Relaxed structures: Ibam Ba2ZnBi2(010) on P-1 Ca2V2O7(101)

1 cell of Ba2ZnBi2(010) on 1 of Ca2V2O7(101), with [001] along [010]; the film is strained by +0.5% and −4.1% in the plane and +1.1% along its normal. The learned potential PET-MAD placed the film on the substrate, for up to three pairs of terminations. DFT then relaxed up to 6 Å on each side of the interface, with the rest of the substrate held and the rest of the film rigid, and the same atoms of each slab alone.

The interface (16 Ba, 16 Bi, 16 Ca, 56 O, 16 V and 8 Zn atoms), relaxed in r2SCAN+rVV10:
128
Lattice="6.9153 0 0 -0.3245 7.2178 0 0 0 67.2" pbc="T T F"
O 3.728 1.116 7.65
Ca 5.85 1.218 8.415
O 1.129 1.813 8.672
V 2.56 0.858 8.823
O 1.918 6.483 9.073
O 5.535 2.959 9.846
O 5.548 6.729 9.776
O 3.378 1.235 10.437
Ca 0.791 3.172 10.656
O 3.06 3.957 10.699
V 4.203 2.744 10.879
V 6.239 6.677 11.292
O 0.404 5.375 11.432
Ca 2.722 6.163 11.379
O 0.493 0.954 11.668
O 4.929 6.436 12.396
O 4.763 2.652 12.463
O 0.947 3.08 12.961
O 2.596 0.37 13.167
V 1.275 1.339 13.516
O 2.957 4.828 13.477
Ca 5.305 4.503 13.748
Ca 4.665 0.888 14.086
V 1.782 4.042 14.323
O 0.077 0.565 14.355
O 0.448 5.014 14.649
O 2.114 2.294 14.873
O 5.176 2.798 15.403
O 4.694 6.179 15.49
O 2.569 4.405 16.151
Ca -0.027 6.465 16.372
O 2.287 7.167 16.424
V 3.383 5.882 16.582
V 5.782 2.761 16.995
O -0.038 1.477 17.153
Ca 2.276 2.178 17.206
O 6.596 4.239 17.426
O 4.471 2.465 18.088
O 3.988 5.846 18.174
O 0.135 6.349 18.704
O 1.801 3.63 18.928
O 2.496 0.86 19.222
V 0.468 4.602 19.254
Ca 4.824 0.537 19.491
Ca 3.86 4.141 19.829
V 1.3 0.076 20.066
O 6.187 3.818 20.098
O -0.033 1.048 20.391
O 1.308 5.546 20.616
O 4.371 6.051 21.146
O 4.213 2.213 21.232
O 2.087 0.44 21.894
Ca 6.407 2.5 22.114
O 1.806 3.201 22.166
V 2.901 1.917 22.324
V 4.976 6.014 22.738
O 6.072 4.729 22.896
Ca 1.47 5.431 22.948
O 6.114 0.273 23.169
O 3.665 5.717 23.83
O 3.507 1.88 23.917
O 6.569 2.384 24.446
O 0.995 6.882 24.671
V -0.014 0.637 24.997
O 1.691 4.113 24.965
Ca 4.018 3.79 25.233
Ca 3.399 0.163 25.517
V 0.489 3.34 25.799
O 5.394 7.09 25.878
O 6.054 4.287 26.184
O 0.87 1.601 26.328
O 3.952 2.056 26.895
O 3.375 5.504 26.983
O 1.288 3.705 27.678
Ca 5.579 5.761 27.863
V 2.092 5.188 28.107
O 0.938 6.447 28.067
V 4.516 1.998 28.48
Ca 1.044 1.468 28.571
O 5.631 0.751 28.663
O 5.391 3.523 28.956
O 3.173 1.766 29.493
O 2.773 5.074 29.633
O 0.564 2.471 30.61
V 6.175 3.577 30.619
O -0.173 5.114 30.897
Ca 2.668 3.393 31.073
O 4.9 3.119 31.641
Ba 0.901 6.513 32.934
Bi 4.569 6.077 34.014
Ba 4.815 2.392 34.109
Bi 1.332 3.054 34.13
Zn 2.881 4.766 35.683
Zn 6.481 4.808 35.664
Bi 1.212 6.285 37.322
Bi 4.784 3.298 37.463
Ba 1.335 2.626 37.713
Ba 4.647 6.828 37.7
Ba 4.825 3.237 41.03
Ba 1.183 6.205 41.025
Bi 4.607 6.837 41.349
Bi 1.401 2.607 41.352
Zn 3.166 1.113 43.009
Zn 6.626 1.11 42.994
Bi 1.149 6.834 44.649
Bi 4.86 2.605 44.652
Ba 1.367 3.239 44.971
Ba 4.641 6.202 44.974
Ba 4.803 2.596 48.293
Ba 1.206 6.846 48.298
Bi 1.311 3.228 48.618
Bi 4.697 6.216 48.621
Zn 3.006 4.719 50.263
Zn 6.461 4.722 50.278
Bi 4.769 3.225 51.918
Bi 1.24 6.214 51.921
Ba 1.346 2.593 52.242
Ba 4.662 6.848 52.24
Ba 4.825 3.237 55.567
Ba 1.183 6.205 55.562
Bi 1.409 2.634 55.921
Bi 4.603 6.811 55.922
Zn 6.625 1.119 57.526
Zn 3.165 1.117 57.555
Bi 4.865 2.635 59.208
Bi 1.141 6.819 59.204
Ba 1.377 3.179 59.491
Ba 4.63 6.271 59.487

The strained slab of Ibam Ba2ZnBi2(010) alone (16 Ba, 16 Bi and 8 Zn atoms), relaxed in r2SCAN+rVV10:
40
Lattice="6.9153 0 0 -0.3245 7.2178 0 0 0 40.32" pbc="T T F"
Ba 4.831 2.645 7.384
Ba 1.254 6.775 7.377
Bi 1.341 3.187 7.617
Bi 4.744 6.234 7.615
Zn 3.042 4.713 9.251
Zn 6.501 4.713 9.29
Bi 4.799 3.199 10.92
Bi 1.288 6.229 10.916
Ba 1.376 2.602 11.23
Ba 4.712 6.822 11.228
Ba 4.87 3.225 14.558
Ba 1.227 6.193 14.553
Bi 1.446 2.595 14.881
Bi 4.651 6.825 14.878
Zn 3.21 1.101 16.538
Zn 6.67 1.097 16.523
Bi 4.904 2.593 18.181
Bi 1.194 6.822 18.178
Ba 1.411 3.227 18.5
Ba 4.686 6.19 18.502
Ba 4.847 2.584 21.822
Ba 1.25 6.834 21.827
Bi 1.356 3.216 22.147
Bi 4.741 6.204 22.15
Zn 3.05 4.706 23.791
Zn 6.506 4.71 23.806
Bi 4.814 3.213 25.446
Bi 1.284 6.202 25.45
Ba 1.39 2.581 25.771
Ba 4.707 6.836 25.769
Ba 4.87 3.225 29.096
Ba 1.227 6.193 29.091
Bi 1.453 2.622 29.45
Bi 4.647 6.799 29.45
Zn 3.21 1.104 31.084
Zn 6.669 1.106 31.055
Bi 4.91 2.622 32.736
Bi 1.185 6.807 32.733
Ba 1.422 3.166 33.02
Ba 4.674 6.259 33.016
